Relaxed structures: Cmcm CrB(010) on Pm-3m RuAl(110)

3 cells of CrB(010) on 2 of RuAl(110), with [100] along [001]; the film is strained by +2.5% and −3.1% in the plane and +0.1% along its normal. The learned potential PET-MAD placed the film on the substrate, for up to three pairs of terminations. DFT then relaxed up to 6 Å on each side of the interface, with the rest of the substrate held and the rest of the film rigid, and the same atoms of each slab alone.

The interface (12 Al, 18 B, 18 Cr and 12 Ru atoms), relaxed in r2SCAN+rVV10:
60
Lattice="2.9786 0 0 0 8.4249 0 0 0 35.84" pbc="T T F"
Ru 0.003 2.103 6.69
Al 1.492 4.21 6.724
Ru 0.003 6.316 6.69
Al 1.492 8.422 6.724
Al 1.491 2.102 8.762
Ru 0.002 4.208 8.796
Al 1.491 6.315 8.762
Ru 0.002 8.421 8.796
Ru 0.001 2.105 10.865
Al 1.491 4.211 10.881
Ru 0.001 6.317 10.865
Al 1.491 8.423 10.881
Al 1.491 6.316 12.898
Ru 0.002 0.016 12.997
Al 1.491 2.103 13.012
Ru 0.002 4.19 12.997
Ru 0.003 6.314 14.953
Al 1.492 0.018 15.13
Al 1.492 4.186 15.13
Ru 0.003 2.102 15.167
Al 1.492 6.313 16.844
Al 1.492 2.101 17.178
Ru 0.003 4.335 17.422
Ru 0.003 8.292 17.421
Cr 1.493 6.311 19.26
Cr 1.493 0.721 19.36
Cr 1.493 3.478 19.36
B 0.004 4.892 19.82
B 0.004 7.731 19.82
B 0.004 2.099 19.93
B 0.004 6.312 20.85
B 0.004 0.687 20.94
B 0.004 3.511 20.94
Cr 1.494 4.921 21.527
Cr 1.494 7.702 21.527
Cr 1.493 2.099 21.566
Cr 0.004 0.687 23.181
Cr 0.004 3.512 23.181
Cr 0.004 6.312 23.154
B 1.494 2.099 23.784
B 1.494 4.907 23.784
B 1.494 7.716 23.784
B 1.493 0.695 24.817
B 1.493 3.503 24.817
B 1.493 6.311 24.817
Cr 0.006 2.1 25.424
Cr 0.006 4.908 25.424
Cr 0.006 7.716 25.424
Cr 1.494 0.696 27.04
Cr 1.494 3.504 27.04
Cr 1.494 6.312 27.04
B 0.003 2.1 27.678
B 0.003 4.908 27.678
B 0.003 7.716 27.678
B 0.005 0.696 28.791
B 0.005 3.504 28.791
B 0.005 6.312 28.791
Cr 1.494 2.1 29.189
Cr 1.494 4.908 29.189
Cr 1.494 7.717 29.189

The strained slab of Cmcm CrB(010) alone (18 B and 18 Cr atoms), relaxed in r2SCAN+rVV10:
36
Lattice="2.9786 0 0 0 8.4249 0 0 0 23.04" pbc="T T F"
Cr 1.496 0.689 6.64
Cr 1.496 3.498 6.64
Cr 1.496 6.305 6.64
B 0.006 2.093 6.993
B 0.006 4.902 6.991
B 0.006 7.71 6.989
B 0.006 0.689 8.113
B 0.006 3.498 8.113
B 0.006 6.306 8.113
Cr 1.496 2.093 8.776
Cr 1.496 4.901 8.776
Cr 1.496 7.71 8.776
Cr 0.006 0.689 10.385
Cr 0.006 3.497 10.385
Cr 0.006 6.306 10.385
B 1.496 2.093 11.006
B 1.496 4.901 11.006
B 1.496 7.71 11.006
B 1.495 0.689 12.038
B 1.495 3.497 12.038
B 1.495 6.305 12.038
Cr 0.008 2.094 12.646
Cr 0.008 4.902 12.646
Cr 0.008 7.71 12.646
Cr 1.496 0.69 14.262
Cr 1.496 3.498 14.262
Cr 1.496 6.306 14.262
B 0.006 2.094 14.899
B 0.006 4.902 14.899
B 0.006 7.71 14.899
B 0.007 0.69 16.013
B 0.007 3.498 16.013
B 0.007 6.306 16.013
Cr 1.496 2.094 16.411
Cr 1.496 4.902 16.411
Cr 1.496 7.711 16.411

The interface (12 Al, 18 B, 18 Cr and 12 Ru atoms), relaxed in r2SCAN+rVV10:
60
Lattice="2.9786 0 0 0 8.4249 0 0 0 35.84" pbc="T T F"
Ru 0.003 2.103 6.591
Al 1.492 4.21 6.625
Ru 0.003 6.316 6.591
Al 1.492 8.422 6.625
Al 1.491 2.102 8.663
Ru 0.002 4.208 8.697
Al 1.491 6.315 8.663
Ru 0.002 8.421 8.697
Ru 0.001 2.105 10.767
Al 1.491 4.211 10.782
Ru 0.001 6.317 10.767
Al 1.491 8.423 10.782
Ru 0.001 0 12.874
Al 1.491 2.107 12.873
Ru 0.001 4.212 12.877
Al 1.491 6.318 12.873
Al 1.491 4.213 14.938
Al 1.491 0.001 14.993
Ru 0.001 2.085 14.994
Ru 0.001 6.341 14.994
Al 1.491 2.208 16.981
Al 1.491 6.22 16.981
Ru 0.001 4.214 17.176
Ru 0.001 0.002 17.294
B 1.491 4.215 18.733
B 1.491 1.014 18.795
B 1.491 7.416 18.795
Cr 0.001 2.595 19.359
Cr 0.001 5.835 19.359
Cr 0.001 0.003 19.809
Cr 1.491 4.215 20.962
Cr 1.491 1.4 21.125
Cr 1.491 7.03 21.125
B 0.001 2.822 21.651
B 0.001 5.609 21.651
B 0.001 0.003 21.875
B 0.001 4.215 22.67
B 0.001 1.45 22.793
B 0.001 6.981 22.793
Cr 1.491 2.851 23.34
Cr 1.491 5.579 23.34
Cr 1.491 0.003 23.405
Cr 0.001 1.407 25.009
Cr 0.001 4.215 25.009
Cr 0.001 7.023 25.009
B 1.491 0.003 25.615
B 1.491 2.811 25.615
B 1.491 5.619 25.615
B 1.49 1.406 26.685
B 1.49 4.215 26.685
B 1.49 7.023 26.685
Cr 0.002 0.002 27.225
Cr 0.002 2.811 27.225
Cr 0.002 5.619 27.225
Cr 1.491 1.408 28.956
Cr 1.491 4.216 28.956
Cr 1.491 7.024 28.956
B 0.002 0.003 29.308
B 0.002 2.812 29.308
B 0.002 5.62 29.308

The strained slab of Cmcm CrB(010) alone (18 B and 18 Cr atoms), relaxed in r2SCAN+rVV10:
36
Lattice="2.9786 0 0 0 8.4249 0 0 0 24" pbc="T T F"
B 1.492 1.406 6.818
B 1.492 4.214 6.818
B 1.492 7.022 6.818
Cr 0.003 0.001 7.247
Cr 0.003 2.81 7.247
Cr 0.003 5.618 7.247
Cr 1.492 1.405 8.937
Cr 1.492 4.214 8.937
Cr 1.492 7.022 8.937
B 0.003 0.001 9.52
B 0.003 2.81 9.52
B 0.003 5.618 9.52
B 0.003 1.405 10.563
B 0.003 4.214 10.563
B 0.003 7.022 10.563
Cr 1.492 0.001 11.177
Cr 1.492 2.81 11.177
Cr 1.492 5.618 11.177
Cr 0.003 1.405 12.815
Cr 0.003 4.214 12.815
Cr 0.003 7.022 12.815
B 1.492 0.001 13.421
B 1.492 2.809 13.421
B 1.492 5.618 13.421
B 1.492 1.405 14.491
B 1.492 4.213 14.491
B 1.492 7.021 14.491
Cr 0.004 0.001 15.031
Cr 0.004 2.809 15.031
Cr 0.004 5.617 15.031
Cr 1.493 1.406 16.762
Cr 1.493 4.215 16.762
Cr 1.493 7.023 16.762
B 0.004 0.002 17.114
B 0.004 2.81 17.114
B 0.004 5.618 17.114
